Relaxed structures: Nb6InS8

One point defect at a time was put into Nb6InS8: S vacancy (site 2 of 4); S vacancy (site 3 of 4); In-on-S antisite (site 4 of 4). The perfect cell has 30 atoms. Its lattice was held, and the atoms relaxed.

Nb6InS8 (P3), relaxed in r2SCAN:
{"group": "P3", "cell": {"a": 9.711, "c": 3.367}, "sites": [["In", "1a", 0, 0, 0.084], ["Nb", "3d", 0.1095, 0.4859, 0.8541], ["Nb", "3d", 0.4859, 0.3764, 0.3527], ["S", "1b", "1/3", "2/3", 0.3539], ["S", "1c", "2/3", "1/3", 0.8529], ["S", "3d", 0.0586, 0.713, 0.852], ["S", "3d", 0.3457, 0.0586, 0.3548]]}

A neutral S vacancy (site 2 of 4) in Nb6InS8 (P3), 30-atom cell, relaxed in r2SCAN:
{"group": "P3", "cell": {"a": 9.711, "c": 6.735}, "sites": [["In", "1a", 0, 0, 0.0297], ["In", "1a", 0, 0, 0.529], ["Nb", "3d", 0.1027, 0.4818, 0.428], ["Nb", "3d", 0.1114, 0.487, 0.928], ["Nb", "3d", 0.4865, 0.3756, 0.6817], ["Nb", "3d", 0.4865, 0.3757, 0.1729], ["S", "1b", "1/3", "2/3", 0.1824], ["S", "1b", "1/3", "2/3", 0.6733], ["S", "1c", "2/3", "1/3", 0.9274], ["S", "3d", 0.0545, 0.71, 0.4269], ["S", "3d", 0.0584, 0.7136, 0.9269], ["S", "3d", 0.3492, 0.0627, 0.1761], ["S", "3d", 0.3493, 0.0626, 0.6806]]}

A neutral S vacancy (site 2 of 4) in Nb6InS8 (P3), 30-atom cell, relaxed in PBEsol:
{"group": "P3", "cell": {"a": 9.545, "c": 6.676}, "sites": [["In", "1a", 0, 0, 0.4709], ["In", "1a", 0, 0, 0.9703], ["Nb", "3d", 0.1078, 0.626, 0.572], ["Nb", "3d", 0.1165, 0.6293, 0.0719], ["Nb", "3d", 0.4879, 0.1146, 0.3192], ["Nb", "3d", 0.4879, 0.1146, 0.8264], ["S", "1b", "1/3", "2/3", 0.3269], ["S", "1b", "1/3", "2/3", 0.8171], ["S", "1c", "2/3", "1/3", 0.0728], ["S", "3d", 0.0537, 0.3438, 0.5733], ["S", "3d", 0.0569, 0.3443, 0.0734], ["S", "3d", 0.3464, 0.2848, 0.8237], ["S", "3d", 0.3465, 0.2849, 0.3191]]}

A neutral In-on-S antisite (site 4 of 4) in Nb6InS8 (P3), 30-atom cell, relaxed in r2SCAN (doubtful: a reported test of magnetic order or of stability may not show what is said of it):
30
Lattice="0 0 6.7346 9.7108 0 0 -4.8554 8.4098 0" pbc="T T T"
In 2.463 0.469 1.241
Nb 5.468 0.972 1.241
S 7.758 2.383 1.241
Nb 2.963 3.302 1.241
Nb 6.16 4.288 1.241
S 0.026 5.6 1.241
S 3.778 5.635 1.241
S 4.861 2.798 2.911
S 1.19 2.967 2.924
Nb -1.257 4.04 2.936
S -2.854 5.932 2.937
S 1.764 7.958 2.925
Nb 2.002 5.322 2.965
Nb -0.657 7.367 2.985
In 4.829 8.365 3.06
S 3.079 0.497 4.609
Nb 5.5 0.937 4.608
S 7.773 2.37 4.608
Nb 2.946 3.219 4.609
Nb 6.175 4.264 4.609
S 3.816 5.545 4.609
S 0.043 5.583 4.608
Nb -0.657 7.367 6.232
In 4.815 8.359 6.175
S 4.861 2.798 6.306
S 1.189 2.966 6.293
Nb -1.257 4.04 6.281
Nb 2.001 5.322 6.252
S -2.853 5.933 6.28
S 1.764 7.958 6.292

A neutral In-on-S antisite (site 4 of 4) in Nb6InS8 (P3), 30-atom cell, relaxed in PBEsol (doubtful: a reported test of magnetic order or of stability may not show what is said of it):
30
Lattice="0 0 6.6765 9.5454 0 0 -4.7727 8.2665 0" pbc="T T T"
In 2.436 0.435 1.231
Nb 5.414 1.002 1.231
S 7.627 2.336 1.231
Nb 2.933 3.231 1.231
Nb 6.01 4.212 1.231
S 0.021 5.51 1.231
S 3.718 5.554 1.231
S 4.774 2.751 2.882
S 1.169 2.895 2.898
Nb -1.195 3.977 2.907
Nb 1.938 5.261 2.932
S -2.819 5.838 2.915
S 1.749 7.825 2.903
Nb -0.652 7.203 2.969
In 4.722 8.226 3.014
S 3.024 0.491 4.569
Nb 5.429 0.97 4.569
S 7.652 2.324 4.569
Nb 2.922 3.13 4.569
Nb 6.021 4.179 4.569
S 0.039 5.476 4.569
S 3.748 5.465 4.569
In 4.718 8.224 6.132
S 1.169 2.895 6.24
Nb -1.194 3.977 6.231
Nb 1.938 5.261 6.206
S -2.818 5.838 6.223
Nb -0.652 7.203 6.17
S 1.749 7.825 6.235
S 4.774 2.751 6.257
